Relaxed point defects in In4SeS5 (Pmmn)

Each is one defect in a periodic cell, named by the atoms that it adds and removes. Nearby atoms may have rearranged, and its site needn't be the most stable one. Unless it was free, the lattice is the bulk crystal's, which may come from another functional.

One In vacancy (In23S30Se6, charge -1), loosely relaxed in r2SCAN+rVV10:
59
Lattice="-7.7594 0 -6.1214 0 -10.2358 -6.1214 -7.7594 -10.2358 6.1214" pbc="T T T"
S -7.819 -8.923 -10.701
In -7.774 -12.833 -9.088
S -9.554 -7.589 -7.769
S -7.692 -4.393 -7.799
S -11.575 -14.774 -7.69
Se -6.121 -7.628 -7.71
S -7.758 -10.899 -7.594
S -3.902 -10.774 -7.559
In -13.499 -15.894 -6.358
In -9.673 -9.697 -6.392
In -5.805 -5.397 -6.319
In -5.858 -9.804 -6.218
In -1.99 -10.175 -5.968
In -9.769 -14.998 -5.926
S -11.541 -9.608 -4.66
S -7.747 -5.635 -4.655
S -11.771 -15.934 -4.573
S -5.85 -12.863 -4.591
Se -9.646 -12.661 -4.614
S -7.804 -9.51 -4.619
S -3.864 -5.709 -4.592
S -5.864 -2.454 -4.562
S -3.963 -9.53 -4.512
S -7.798 -15.834 -4.357
In -11.458 -7.663 -3.182
In -11.812 -17.922 -3.056
In -3.881 -12.808 -3.1
In -7.716 -7.569 -3.067
In -3.876 -2.385 -3.053
In -7.71 -13.229 -2.972
In -11.686 -12.817 -3.029
In -3.861 -7.581 -2.964
S -9.771 -18.005 -1.595
S -7.66 -11.044 -1.612
Se -13.521 -7.877 -1.616
S -11.768 -10.913 -1.482
S -9.656 -7.745 -1.493
S -3.918 -4.343 -1.522
S -11.556 -14.686 -1.44
S -3.833 -11.013 -1.429
S -7.79 -4.539 -1.429
Se -5.831 -7.655 -1.29
S -7.722 -14.505 -0.795
In -9.668 -10.215 -0.267
In -1.868 -5.387 -0.34
In -9.711 -15.911 -0.092
In -5.797 -10.523 0.081
In -5.776 -4.929 0.133
In -13.621 -10.413 0.281
S -7.745 -17.113 1.323
Se -9.723 -12.794 1.39
S -7.812 -9.601 1.416
S -11.584 -9.484 1.422
S -3.718 -5.723 1.435
Se -1.89 -2.47 1.374
S -5.834 -12.756 1.546
In -7.831 -7.744 2.967
In -7.791 -12.56 3.067
S -7.772 -10.75 4.754

One In vacancy (In23S30Se6, charge -3), loosely relaxed in r2SCAN+rVV10:
59
Lattice="-7.7594 0 -6.1214 0 -10.2358 -6.1214 -7.7594 -10.2358 6.1214" pbc="T T T"
S -7.76 -9.746 -10.642
In -7.742 -12.177 -9.402
Se -6.086 -7.706 -7.855
S -9.534 -7.683 -7.763
S -11.685 -14.7 -7.633
S -3.844 -10.839 -7.65
Se -13.608 -17.929 -7.426
S -7.748 -11.193 -7.179
S -7.758 -4.178 -7.192
In -5.788 -9.794 -6.269
In -9.652 -9.73 -6.28
In -9.708 -5.598 -6.309
In -5.852 -5.614 -6.245
In -9.632 -15.096 -6.148
In -1.792 -10.568 -6.126
In -13.613 -15.228 -5.967
S -7.754 -16.06 -4.722
S -11.559 -16.023 -4.659
Se -9.735 -12.696 -4.712
S -3.845 -9.649 -4.657
S -5.812 -12.748 -4.605
S -7.734 -9.577 -4.552
S -11.553 -9.549 -4.571
S -7.802 -5.872 -4.588
S -3.918 -5.847 -4.596
S -5.79 -2.658 -4.632
In -7.756 -12.804 -3.073
In -3.808 -7.792 -3.053
In -3.876 -2.504 -3.082
In -11.612 -17.913 -3.04
In -7.79 -17.834 -2.999
In -11.68 -12.899 -3.029
In -3.9 -12.75 -3.033
In -7.752 -7.705 -2.961
In -11.683 -7.609 -3.012
S -7.728 -4.304 -1.619
S -11.665 -14.778 -1.461
S -7.738 -14.716 -1.541
S -11.707 -10.94 -1.514
S -9.722 -7.634 -1.453
S -3.863 -4.403 -1.488
S -9.706 -17.899 -1.434
S -7.748 -10.923 -1.449
S -3.865 -10.872 -1.439
Se -5.761 -7.614 -1.332
In -9.738 -9.974 -0.116
In -5.811 -10.098 0.041
In -9.656 -15.377 0.063
In -13.706 -10.633 0.059
In -5.866 -4.748 0.056
Se -9.744 -12.754 1.283
S -5.781 -12.766 1.434
S -11.669 -9.549 1.44
Se -1.982 -2.73 1.4
S -7.798 -9.518 1.512
S -3.883 -5.781 1.455
S -7.76 -15.906 1.688
In -7.766 -13.378 2.832
S -7.74 -11.098 4.419

One Se vacancy (In24S30Se5, charge +2), relaxed in r2SCAN+rVV10:
59
Lattice="-7.7594 0 -6.1214 0 -10.2358 -6.1214 -7.7594 -10.2358 6.1214" pbc="T T T"
S -7.759 -9.654 -10.81
In -8.169 -7.726 -9.439
In -7.777 -12.619 -9.175
S -11.663 -14.741 -7.684
S -4.058 -10.678 -7.676
S -7.66 -10.681 -7.638
S -9.708 -7.671 -7.562
S -7.595 -4.685 -7.626
Se -13.544 -17.907 -7.481
In -9.66 -15.394 -6.234
In -2.003 -10.237 -6.226
In -9.647 -5.186 -6.19
In -9.685 -10.195 -6.145
In -5.831 -10.62 -5.821
In -5.832 -4.708 -5.759
Se -9.704 -12.815 -4.798
S -11.616 -15.953 -4.627
S -7.774 -16.003 -4.627
S -5.815 -12.886 -4.602
S -7.764 -9.516 -4.611
S -3.855 -9.538 -4.61
S -3.884 -5.802 -4.56
S -5.817 -2.404 -4.62
S -11.588 -9.63 -4.55
S -7.797 -5.744 -4.532
In -11.234 -17.953 -3.334
In -11.637 -12.985 -3.082
In -7.793 -12.786 -3.064
In -3.848 -12.768 -3.055
In -11.592 -7.657 -3.084
In -7.742 -7.661 -2.993
In -3.965 -7.69 -2.977
In -3.873 -2.43 -3.042
S -9.683 -17.934 -1.474
S -11.803 -14.894 -1.503
S -7.804 -14.733 -1.539
S -11.605 -11.076 -1.496
S -7.657 -10.874 -1.528
S -3.904 -10.875 -1.488
S -7.706 -4.306 -1.487
S -3.844 -4.32 -1.463
S -9.703 -7.663 -1.439
Se -5.842 -7.67 -1.245
In -13.58 -10.2 -0.206
In -9.644 -10.122 -0.155
In -9.788 -15.278 -0.016
In -5.836 -15.164 0.01
In -5.795 -5.138 -0.02
In -5.801 -10.419 0.175
Se -1.937 -2.534 1.332
Se -9.703 -12.781 1.351
S -11.621 -9.658 1.427
S -7.801 -15.979 1.483
S -5.829 -12.856 1.461
S -7.799 -9.628 1.548
S -3.829 -5.762 1.48
In -7.71 -7.676 3.05
In -7.772 -13.017 3.055
S -7.802 -11.058 4.596

One S vacancy (In24S29Se6, charge +2), loosely relaxed in r2SCAN+rVV10:
59
Lattice="-7.7594 0 -6.1214 0 -10.2358 -6.1214 -7.7594 -10.2358 6.1214" pbc="T T T"
S -7.792 -9.597 -10.81
In -7.717 -7.709 -9.224
S -3.949 -10.855 -7.724
S -11.763 -14.637 -7.568
S -7.706 -10.894 -7.648
S -9.632 -7.707 -7.562
Se -5.806 -7.668 -7.479
Se -13.613 -18.003 -7.327
In -9.754 -15.427 -6.272
In -1.927 -10.209 -6.318
In -9.635 -10.257 -6.113
In -5.83 -10.466 -6.003
In -5.577 -5.293 -5.974
In -13.61 -15.207 -5.874
S -7.793 -5.588 -4.862
Se -9.703 -12.801 -4.764
S -7.834 -16.01 -4.692
S -3.831 -9.598 -4.738
S -11.612 -9.519 -4.706
S -5.778 -2.642 -4.657
S -5.864 -12.814 -4.613
S -7.744 -9.516 -4.584
S -11.58 -15.957 -4.539
S -3.731 -5.847 -4.434
In -7.741 -7.496 -3.153
In -11.702 -12.823 -3.103
In -3.856 -12.789 -3.081
In -3.827 -2.553 -3.104
In -7.773 -2.545 -3.144
In -11.595 -17.926 -3.041
In -7.805 -12.904 -3.021
In -3.837 -7.931 -2.971
In -11.725 -7.799 -2.964
In -7.736 -17.692 -2.913
S -11.754 -10.816 -1.652
S -3.806 -10.783 -1.626
S -7.746 -4.537 -1.633
S -7.727 -14.88 -1.496
S -7.752 -10.973 -1.453
S -9.675 -7.645 -1.539
S -9.684 -17.991 -1.406
S -11.638 -14.679 -1.438
Se -5.844 -7.628 -1.385
S -3.88 -4.425 -1.448
In -9.755 -10.065 -0.205
In -5.751 -10.19 -0.106
In -2.201 -5.519 0.014
In -9.632 -15.404 0.104
In -13.573 -10.45 0.07
In -5.864 -4.937 0.075
Se -9.754 -12.724 1.195
S -5.775 -12.687 1.328
Se -1.976 -2.63 1.316
S -11.57 -9.567 1.464
S -7.748 -9.477 1.563
S -4.003 -5.796 1.661
S -7.768 -15.76 1.876
In -7.76 -11.803 2.522
S -7.789 -11.707 4.925

One S vacancy (In24S29Se6, charge -2), relaxed in r2SCAN+rVV10:
59
Lattice="-7.7594 0 -6.1214 0 -10.2358 -6.1214 -7.7594 -10.2358 6.1214" pbc="T T T"
S -7.76 -9.401 -10.903
In -7.758 -12.665 -9.239
In -7.769 -7.761 -9.111
In -7.796 -3.574 -8.02
S -11.787 -14.688 -7.658
S -7.713 -10.759 -7.638
S -4.041 -10.946 -7.505
Se -5.802 -7.602 -7.478
In -5.672 -4.845 -6.574
In -9.75 -15.548 -6.345
In -1.96 -10.163 -6.24
In -9.713 -10.188 -6.121
In -13.535 -14.949 -5.753
In -5.868 -10.403 -5.78
S -3.803 -5.966 -5.108
Se -9.643 -12.789 -4.869
S -7.701 -5.565 -4.868
S -11.611 -16.156 -4.704
S -11.668 -9.479 -4.653
S -5.839 -2.447 -4.716
S -7.82 -15.911 -4.572
S -5.854 -12.805 -4.615
S -7.855 -9.47 -4.53
S -3.837 -9.502 -4.54
S -13.659 -12.774 -4.38
In -7.803 -7.315 -3.231
In -11.527 -12.711 -3.113
In -3.908 -12.736 -3.055
In -11.641 -7.507 -3.14
In -3.924 -7.385 -3.109
In -4.005 -2.468 -3.075
In -11.627 -18.023 -3.037
In -7.785 -13.103 -3.049
S -4.182 -4.628 -1.896
S -11.121 -14.674 -1.724
S -9.689 -7.581 -1.611
S -7.805 -4.366 -1.552
S -9.679 -18.078 -1.533
S -7.754 -11.162 -1.46
S -3.964 -10.864 -1.462
S -11.537 -10.844 -1.525
Se -5.913 -7.784 -1.503
S -2.005 -7.659 -1.506
Se -13.563 -7.755 -1.427
S -7.658 -14.919 -1.303
In -1.952 -5.114 -0.417
In -5.897 -5.386 -0.159
In -13.6 -10.329 -0.099
In -5.841 -10.701 0.23
In -9.664 -10.575 0.154
In -9.591 -14.855 0.333
S -7.737 -9.256 1.127
S -3.844 -5.651 1.327
Se -1.98 -2.453 1.37
S -11.653 -9.655 1.496
Se -9.476 -12.701 1.833
S -7.719 -15.745 2.016
In -7.771 -7.721 3.053
S -7.773 -11.219 4.596

One S vacancy (In24S29Se6, charge -1, atomic moments summing to 0.6 μB), relaxed in r2SCAN+rVV10:
59
Lattice="-7.7594 0 -6.1214 0 -10.2358 -6.1214 -7.7594 -10.2358 6.1214" pbc="T T T"
S -7.766 -9.474 -10.861
In -7.765 -12.644 -9.27
In -7.762 -7.785 -9.116
S -11.765 -14.689 -7.66
S -7.715 -10.771 -7.633
Se -13.571 -17.939 -7.509
S -4.051 -10.895 -7.536
Se -5.802 -7.573 -7.476
In -5.74 -4.899 -6.46
In -9.724 -15.553 -6.364
In -1.94 -10.117 -6.305
In -9.717 -10.22 -6.116
In -13.539 -15.011 -5.795
In -5.863 -10.436 -5.778
S -3.865 -5.89 -4.947
S -7.737 -5.568 -4.905
Se -9.649 -12.808 -4.848
S -5.838 -2.476 -4.752
S -11.579 -16.119 -4.681
S -7.815 -15.914 -4.592
S -5.84 -12.822 -4.626
S -11.673 -9.523 -4.646
S -7.842 -9.458 -4.551
S -3.803 -9.545 -4.56
S -13.677 -12.827 -4.38
In -7.785 -7.34 -3.216
In -7.765 -13.057 -3.051
In -11.542 -12.697 -3.11
In -3.884 -12.746 -3.074
In -11.648 -7.571 -3.114
In -3.886 -7.507 -3.098
In -4.01 -2.426 -3.096
In -11.627 -18.001 -3.047
In -15.499 -13.745 -2.097
S -4.056 -4.523 -1.769
S -11.312 -14.656 -1.64
S -9.673 -7.6 -1.61
S -7.768 -4.377 -1.602
S -9.69 -18.005 -1.509
S -7.745 -11.109 -1.479
S -3.962 -10.869 -1.475
S -11.525 -10.829 -1.526
Se -5.891 -7.758 -1.495
S -1.98 -7.634 -1.484
S -7.7 -14.889 -1.34
In -1.987 -5.122 -0.324
In -5.88 -5.356 -0.15
In -13.601 -10.267 -0.131
In -5.85 -10.729 0.231
In -9.652 -10.546 0.156
In -9.624 -14.918 0.306
S -7.724 -9.299 1.192
Se -1.977 -2.472 1.309
S -3.866 -5.694 1.38
S -11.658 -9.659 1.503
Se -9.49 -12.73 1.796
S -7.732 -15.808 1.935
In -7.774 -7.696 3.066
S -7.76 -11.163 4.561

One interstitial In atom (In25S30Se6, charge +1), loosely relaxed in r2SCAN+rVV10:
61
Lattice="-7.7594 0 -6.1214 0 -10.2358 -6.1214 -7.7594 -10.2358 6.1214" pbc="T T T"
S -7.756 -9.46 -10.787
In -7.709 -12.644 -9.171
In -7.761 -7.616 -9.16
S -11.707 -14.589 -7.695
S -3.877 -11.003 -7.637
S -7.716 -10.752 -7.649
S -9.692 -7.737 -7.553
Se -5.832 -7.732 -7.451
S -7.752 -4.509 -7.513
Se -13.571 -17.9 -7.412
In -9.693 -15.261 -6.335
In -9.718 -10.17 -6.174
In -9.683 -5.513 -6.154
In -5.797 -5.289 -6.1
In -5.807 -10.512 -5.954
In -1.919 -10.548 -5.91
Se -9.701 -12.718 -4.858
S -3.834 -9.257 -4.866
S -11.611 -15.751 -4.695
S -7.815 -15.751 -4.662
S -5.803 -12.803 -4.648
S -7.785 -9.612 -4.577
S -5.811 -2.606 -4.641
S -11.614 -9.639 -4.532
S -7.758 -5.765 -4.543
S -3.826 -5.646 -4.508
In -11.62 -12.871 -3.123
In -7.78 -12.77 -3.118
In -11.715 -7.678 -3.071
In -7.707 -7.709 -3.064
In -3.89 -2.789 -3.086
In -11.704 -17.481 -3.004
In -7.683 -17.505 -2.999
In -3.924 -12.639 -3.038
In -3.885 -7.649 -2.997
S -9.699 -17.997 -1.601
S -3.96 -10.697 -1.577
S -9.711 -7.509 -1.572
S -7.676 -4.37 -1.574
S -11.632 -14.794 -1.516
S -7.831 -14.697 -1.512
S -11.635 -11.039 -1.446
S -7.72 -10.951 -1.436
S -3.816 -4.506 -1.389
Se -5.831 -7.699 -1.301
In -9.71 -9.812 -0.387
In -9.71 -15.793 -0.118
In -5.859 -15.345 -0.058
In -5.815 -5.203 -0.04
In -13.541 -10.521 0.176
In -5.835 -10.454 0.206
Se -9.681 -12.613 1.406
S -11.609 -9.199 1.368
S -7.773 -9.157 1.353
Se -1.943 -2.658 1.443
S -5.846 -12.784 1.472
S -7.799 -15.894 1.56
S -3.893 -5.767 1.553
In -9.705 -10.175 2.914
In -7.742 -12.976 3.083
S -7.749 -10.924 4.6

One interstitial In atom (In25S30Se6, charge +3), relaxed in r2SCAN+rVV10:
61
Lattice="-7.7594 0 -6.1214 0 -10.2358 -6.1214 -7.7594 -10.2358 6.1214" pbc="T T T"
S -7.613 -9.714 -10.721
In -7.696 -7.698 -9.237
S -11.78 -14.664 -7.738
S -3.734 -11.28 -7.646
S -7.743 -10.886 -7.624
S -9.64 -7.862 -7.622
S -7.679 -4.724 -7.619
Se -5.821 -7.715 -7.473
Se -13.521 -17.816 -7.442
In -9.709 -15.264 -6.373
In -9.676 -5.643 -6.272
In -5.747 -10.236 -6.227
In -9.718 -10.31 -6.114
In -5.804 -4.965 -5.906
In -1.894 -10.769 -5.732
S -3.748 -9.268 -4.994
S -11.629 -15.793 -4.775
Se -9.738 -12.774 -4.834
S -7.827 -15.836 -4.742
S -5.744 -12.645 -4.715
S -5.821 -2.589 -4.718
S -7.796 -5.886 -4.605
Se -9.683 -2.86 -4.624
S -11.688 -9.771 -4.508
S -7.716 -9.779 -4.491
S -3.805 -5.75 -4.543
In -7.748 -12.464 -3.202
In -11.733 -7.74 -3.161
In -3.925 -3.073 -3.207
In -11.673 -12.744 -3.098
In -7.682 -7.775 -3.088
In -3.901 -12.7 -3.022
In -3.888 -7.815 -2.98
In -7.648 -2.544 -3.048
In -7.753 -17.362 -2.902
In -11.649 -17.331 -2.931
S -3.92 -10.697 -1.651
S -9.724 -7.496 -1.654
S -9.703 -18.043 -1.569
S -11.665 -14.766 -1.554
S -7.766 -14.627 -1.635
S -7.621 -4.499 -1.592
S -3.9 -4.677 -1.421
Se -5.85 -7.656 -1.285
S -11.621 -11.154 -1.164
S -7.891 -11.155 -1.108
In -9.733 -9.583 -0.285
In -13.614 -10.023 -0.216
In -9.691 -15.077 0.026
In -5.875 -10.098 -0.023
In -5.887 -14.879 0.101
In -5.798 -4.759 0.213
S -7.78 -16.07 1.369
Se -9.698 -12.646 1.426
S -5.889 -12.666 1.509
S -11.538 -9.195 1.507
S -3.841 -5.822 1.513
S -7.898 -9.213 1.552
In -7.78 -13.158 3.053
In -9.777 -10.036 3.145
S -7.911 -11.132 4.602

One interstitial In atom (In25S30Se6, charge +2, atomic moments summing to 0.6 μB), loosely relaxed in r2SCAN+rVV10:
61
Lattice="-7.7594 0 -6.1214 0 -10.2358 -6.1214 -7.7594 -10.2358 6.1214" pbc="T T T"
S -7.676 -9.655 -10.717
In -7.74 -7.682 -9.217
S -11.771 -14.653 -7.736
S -3.776 -11.246 -7.629
S -7.755 -10.87 -7.627
S -9.667 -7.834 -7.58
S -7.703 -4.689 -7.607
Se -5.835 -7.713 -7.476
Se -13.54 -17.843 -7.44
In -9.701 -15.268 -6.393
In -5.751 -10.252 -6.207
In -9.689 -5.604 -6.247
In -9.717 -10.287 -6.113
In -5.802 -4.985 -5.927
In -1.896 -10.731 -5.756
S -3.747 -9.243 -4.983
Se -9.729 -12.782 -4.868
S -11.616 -15.825 -4.787
S -7.84 -15.837 -4.745
S -5.765 -12.664 -4.681
S -5.825 -2.591 -4.72
S -7.794 -5.883 -4.603
Se -9.69 -2.835 -4.644
S -11.664 -9.764 -4.496
S -7.722 -9.778 -4.486
S -3.805 -5.72 -4.528
In -7.777 -12.515 -3.18
In -3.922 -3.032 -3.195
In -11.643 -12.767 -3.111
In -7.686 -7.777 -3.089
In -11.736 -7.738 -3.134
In -7.661 -2.513 -3.06
In -11.663 -17.388 -2.96
In -3.899 -12.69 -3.021
In -3.883 -7.793 -2.99
In -7.74 -17.408 -2.933
S -3.914 -10.69 -1.65
S -9.705 -18.02 -1.582
S -11.678 -14.8 -1.58
S -7.76 -14.662 -1.642
S -9.718 -7.507 -1.636
S -7.617 -4.478 -1.607
S -3.898 -4.645 -1.407
Se -5.847 -7.635 -1.304
S -11.559 -11.189 -1.205
S -7.86 -11.165 -1.123
In -9.718 -9.624 -0.282
In -13.573 -10.09 -0.142
In -9.699 -15.09 0.005
In -5.862 -10.078 -0.015
In -5.886 -14.916 0.105
In -5.808 -4.762 0.21
S -7.792 -16.039 1.401
Se -9.691 -12.666 1.412
S -5.867 -12.683 1.504
S -11.565 -9.244 1.49
S -7.855 -9.228 1.521
S -3.859 -5.828 1.521
In -7.769 -13.112 3.062
In -9.759 -10.071 3.137
S -7.855 -11.1 4.617

One interstitial Se atom (In24S30Se7, charge +2), loosely relaxed in r2SCAN+rVV10:
61
Lattice="-7.7594 0 -6.1214 0 -10.2358 -6.1214 -7.7594 -10.2358 6.1214" pbc="T T T"
S -7.756 -9.358 -11.242
In -7.75 -12.673 -9.161
In -7.753 -7.949 -9.208
S -11.671 -14.572 -7.75
S -3.85 -10.85 -7.736
S -7.755 -10.688 -7.746
S -9.716 -7.806 -7.67
Se -5.785 -7.822 -7.541
Se -13.564 -17.843 -7.406
S -7.804 -4.215 -7.216
In -9.701 -15.319 -6.383
In -9.692 -5.635 -6.301
In -13.508 -15.339 -6.164
In -5.911 -5.494 -6.164
In -1.941 -10.738 -6.055
In -9.73 -10.27 -6.083
In -5.779 -10.476 -6.038
S -7.8 -15.784 -4.758
Se -9.784 -12.736 -4.768
S -11.528 -15.784 -4.672
S -5.827 -12.778 -4.698
S -3.804 -9.591 -4.687
Se -9.701 -2.746 -4.686
S -7.736 -9.667 -4.587
S -7.85 -5.867 -4.559
S -5.826 -2.563 -4.602
S -11.618 -9.562 -4.533
S -4.042 -5.751 -4.482
In -7.782 -12.62 -3.146
In -3.931 -12.577 -3.093
In -3.969 -7.772 -3.051
In -11.748 -7.574 -3.095
In -3.835 -2.631 -3.106
In -11.74 -12.786 -3.034
In -7.727 -7.762 -3.027
In -11.525 -17.49 -2.945
In -7.767 -16.931 -2.645
S -9.735 -7.551 -1.55
S -7.679 -4.385 -1.601
S -11.805 -14.729 -1.531
S -7.745 -14.534 -1.476
S -11.851 -10.804 -1.508
S -3.998 -10.748 -1.481
S -7.802 -10.845 -1.364
S -3.783 -4.334 -1.383
S -9.701 -17.656 -1.287
Se -5.842 -7.699 -1.268
In -9.813 -9.83 -0.297
In -5.771 -5.159 -0.098
In -9.847 -15.398 0.055
In -5.853 -10.469 0.271
In -13.388 -10.517 0.434
Se -9.766 -12.891 1.186
S -5.846 -12.831 1.416
S -11.488 -9.249 1.49
S -3.851 -5.711 1.479
S -7.732 -16.015 1.617
S -7.631 -9.007 1.563
In -7.827 -13.607 2.75
Se -8.96 -10.11 2.94
S -7.775 -11.311 4.361

One interstitial Se atom (In24S30Se7, charge +4), loosely relaxed in r2SCAN+rVV10:
61
Lattice="-7.7594 0 -6.1214 0 -10.2358 -6.1214 -7.7594 -10.2358 6.1214" pbc="T T T"
S -7.897 -9.679 -10.746
In -7.888 -7.732 -9.291
S -7.65 -10.906 -7.678
Se -5.839 -7.225 -7.717
S -7.742 -4.306 -7.678
S -4 -10.917 -7.621
Se -13.554 -17.852 -7.522
S -11.641 -14.875 -7.54
S -9.63 -7.596 -7.545
In -9.739 -10.078 -6.535
In -2.018 -9.934 -6.323
In -5.791 -4.445 -6.086
In -13.616 -15.269 -5.952
In -9.786 -15.425 -5.911
In -5.84 -11.214 -5.919
Se -5.861 -8.078 -5.277
S -3.942 -6.039 -4.978
Se -9.62 -12.802 -4.887
S -7.654 -5.977 -4.877
S -11.516 -9.698 -4.832
S -7.492 -9.49 -4.758
S -4.174 -9.501 -4.707
S -7.851 -16.271 -4.554
S -5.853 -2.4 -4.622
S -11.736 -16.078 -4.463
S -5.831 -13.25 -4.546
In -11.578 -12.645 -3.208
In -3.818 -2.457 -3.187
In -11.58 -18.13 -3.108
In -11.548 -7.966 -3.058
In -7.824 -2.585 -3.11
In -3.842 -13.062 -2.992
In -7.843 -12.939 -3.024
In -7.82 -6.681 -2.554
In -3.807 -6.677 -2.643
S -3.926 -10.886 -1.838
S -7.703 -10.832 -1.8
S -11.683 -10.721 -1.677
S -7.692 -14.848 -1.558
S -11.627 -14.505 -1.561
S -9.725 -17.902 -1.483
S -3.926 -4.394 -1.518
S -9.733 -7.654 -1.368
Se -5.785 -7.74 -1.381
S -7.734 -4.423 -1.406
In -9.637 -10.12 -0.263
In -9.681 -15.265 -0.102
In -5.772 -10.602 -0.108
In -13.599 -9.992 -0.077
In -1.898 -4.929 0.025
In -5.801 -5.516 0.236
Se -9.691 -12.793 1.21
S -7.701 -9.776 1.345
Se -2.016 -2.497 1.323
S -5.792 -12.838 1.368
S -7.879 -15.974 1.548
S -11.571 -9.755 1.468
S -3.713 -5.906 1.558
In -7.761 -12.64 2.924
In -7.767 -8.071 3.112
S -7.779 -10.777 4.54

One interstitial Se atom (In24S30Se7, charge -2), relaxed in r2SCAN+rVV10:
61
Lattice="-7.7594 0 -6.1214 0 -10.2358 -6.1214 -7.7594 -10.2358 6.1214" pbc="T T T"
S -8.026 -9.338 -10.672
In -7.836 -7.461 -9.102
S -7.693 -10.868 -7.784
S -7.67 -4.319 -7.783
Se -13.598 -17.848 -7.514
S -11.575 -14.728 -7.494
S -9.711 -7.481 -7.505
Se -5.753 -7.43 -7.546
S -3.886 -11.172 -7.101
In -9.681 -16.066 -6.256
In -5.834 -9.819 -6.309
In -9.558 -10.583 -6.181
In -13.558 -15.389 -6.106
In -2.137 -9.621 -6.103
In -5.801 -4.845 -6.112
Se -9.634 -12.931 -4.755
S -13.493 -12.96 -4.727
S -5.803 -12.818 -4.655
S -11.369 -9.652 -4.738
S -3.805 -5.681 -4.724
S -7.76 -5.65 -4.678
S -5.883 -2.64 -4.699
S -7.745 -16.02 -4.553
S -7.659 -9.66 -4.629
S -11.62 -15.984 -4.53
S -4.031 -9.358 -4.49
S -12.655 -20.26 -3.918
In -11.626 -18.124 -3.324
In -7.631 -7.622 -3.261
In -11.708 -7.71 -3.249
In -3.893 -13.039 -3.117
In -7.677 -12.695 -3.094
In -11.597 -12.566 -3.147
In -7.798 -2.715 -3.133
In -4.028 -2.224 -3.089
In -3.866 -7.4 -2.956
S -9.67 -7.675 -1.917
S -3.952 -4.366 -1.655
S -9.736 -17.848 -1.573
S -3.829 -11.001 -1.628
S -7.711 -14.556 -1.481
S -11.585 -14.428 -1.494
S -7.703 -10.803 -1.45
S -11.738 -10.73 -1.472
Se -5.878 -7.607 -1.352
S -7.871 -4.313 -1.298
In -9.684 -15.579 -0.259
In -1.931 -4.989 -0.184
In -9.739 -10.835 -0.025
In -13.79 -10.015 0.002
In -5.829 -4.939 0.017
In -5.631 -10.607 0.06
Se -9.684 -8.589 1.1
Se -1.977 -2.514 1.347
S -7.818 -15.908 1.447
S -3.886 -5.725 1.43
Se -9.691 -12.894 1.531
S -6.702 -10.021 2.249
In -7.8 -7.903 2.846
In -7.608 -12.399 3.03
S -7.999 -11.115 5.099

One interstitial Se atom (In24S30Se7, charge +3, atomic moments summing to 0.7 μB), loosely relaxed in r2SCAN+rVV10:
61
Lattice="-7.7594 0 -6.1214 0 -10.2358 -6.1214 -7.7594 -10.2358 6.1214" pbc="T T T"
S -7.723 -9.294 -11.278
In -7.73 -12.689 -9.171
In -7.741 -8.124 -9.114
S -7.744 -10.656 -7.784
S -11.635 -14.636 -7.727
S -3.842 -10.869 -7.685
S -9.716 -7.754 -7.633
Se -13.645 -17.855 -7.506
Se -5.75 -7.779 -7.517
S -7.774 -4.094 -7.22
In -9.685 -5.522 -6.263
In -13.515 -15.429 -6.214
In -9.713 -15.068 -6.157
In -9.75 -10.136 -6.178
In -5.88 -5.427 -6.181
In -1.958 -10.678 -5.972
In -5.763 -10.418 -6.04
S -5.836 -12.802 -4.722
Se -9.8 -12.69 -4.748
Se -9.698 -2.725 -4.676
S -11.612 -15.8 -4.613
S -3.821 -9.602 -4.613
S -7.811 -5.881 -4.592
S -3.985 -5.759 -4.551
S -5.793 -2.574 -4.58
S -7.755 -9.736 -4.54
S -11.6 -9.572 -4.537
In -7.766 -12.359 -3.207
In -3.946 -12.661 -3.074
In -11.752 -7.558 -3.112
In -3.799 -2.632 -3.062
In -11.514 -17.614 -3.013
In -11.767 -12.745 -3.001
In -7.72 -7.761 -3.023
In -3.969 -7.707 -3.045
In -7.801 -16.693 -2.653
S -9.744 -7.483 -1.598
S -11.764 -14.655 -1.487
S -7.754 -14.442 -1.533
S -4.005 -10.798 -1.496
S -11.879 -10.737 -1.53
S -3.815 -4.474 -1.498
S -7.722 -4.323 -1.524
S -9.677 -17.674 -1.372
Se -5.837 -7.698 -1.283
S -7.847 -10.912 -1.221
In -9.841 -9.675 -0.364
In -5.797 -5.068 -0.059
In -9.821 -15.382 0.007
In -5.81 -10.512 0.273
In -13.396 -10.552 0.429
S -7.837 -6.139 1.099
Se -9.717 -12.845 1.249
S -5.851 -12.849 1.441
S -7.751 -16.109 1.548
S -11.451 -9.374 1.541
S -3.873 -5.685 1.474
S -7.711 -9.155 1.564
In -7.8 -13.83 2.661
Se -8.922 -10.209 3.013
S -7.766 -11.296 4.472
